Relaxed crystal structures

SrBrF (P4/nmm), relaxed in PBE0:
{"group": "P4/nmm", "origin": 2, "cell": {"a": 4.223, "c": 7.448}, "sites": [["Sr", "2c", 0.25, 0.25, 0.1833], ["Br", "2c", 0.25, 0.25, 0.6491], ["F", "2a", 0.75, 0.25, 0]]}

YbBrF (P4/nmm), relaxed in PBE0:
{"group": "P4/nmm", "origin": 2, "cell": {"a": 3.92, "c": 8.676}, "sites": [["Yb", "2c", 0.25, 0.25, 0.1602], ["Br", "2c", 0.25, 0.25, 0.6825], ["F", "2a", 0.75, 0.25, 0]]}

PbClF (P4/nmm), relaxed in PBE0:
{"group": "P4/nmm", "origin": 2, "cell": {"a": 4.114, "c": 7.32}, "sites": [["Pb", "2c", 0.25, 0.25, 0.2039], ["Cl", "2c", 0.25, 0.25, 0.6501], ["F", "2a", 0.75, 0.25, 0]]}

BaIF (P4/nmm), relaxed in PBE0:
{"group": "P4/nmm", "origin": 2, "cell": {"a": 4.632, "c": 8.272}, "sites": [["Ba", "2c", 0.25, 0.25, 0.1665], ["I", "2c", 0.25, 0.25, 0.6544], ["F", "2a", 0.75, 0.25, 0]]}

PbF2 (P4/nmm), relaxed in PBE0:
{"group": "P4/nmm", "origin": 2, "cell": {"a": 3.817, "c": 6.543}, "sites": [["Pb", "2c", 0.25, 0.25, 0.2418], ["F", "2c", 0.25, 0.25, 0.6456], ["F", "2a", 0.75, 0.25, 0]]}

BaF2 (P4/nmm), relaxed in PBE0:
{"group": "P4/nmm", "origin": 2, "cell": {"a": 4.043, "c": 6.739}, "sites": [["Ba", "2c", 0.25, 0.25, 0.2414], ["F", "2c", 0.25, 0.25, 0.6323], ["F", "2a", 0.75, 0.25, 0]]}

CdClF (P4/nmm), relaxed in PBE0:
{"group": "P4/nmm", "origin": 2, "cell": {"a": 3.644, "c": 8.314}, "sites": [["Cd", "2c", 0.25, 0.25, 0.1703], ["Cl", "2c", 0.25, 0.25, 0.6867], ["F", "2a", 0.75, 0.25, 0]]}

YbClF (P4/nmm), relaxed in PBE0:
{"group": "P4/nmm", "origin": 2, "cell": {"a": 3.952, "c": 6.898}, "sites": [["Yb", "2c", 0.25, 0.25, 0.2011], ["Cl", "2c", 0.25, 0.25, 0.6441], ["F", "2a", 0.75, 0.25, 0]]}

BaBrF (P4/nmm), relaxed in PBE0:
{"group": "P4/nmm", "origin": 2, "cell": {"a": 4.525, "c": 7.507}, "sites": [["Ba", "2c", 0.25, 0.25, 0.1901], ["Br", "2c", 0.25, 0.25, 0.6492], ["F", "2a", 0.75, 0.25, 0]]}
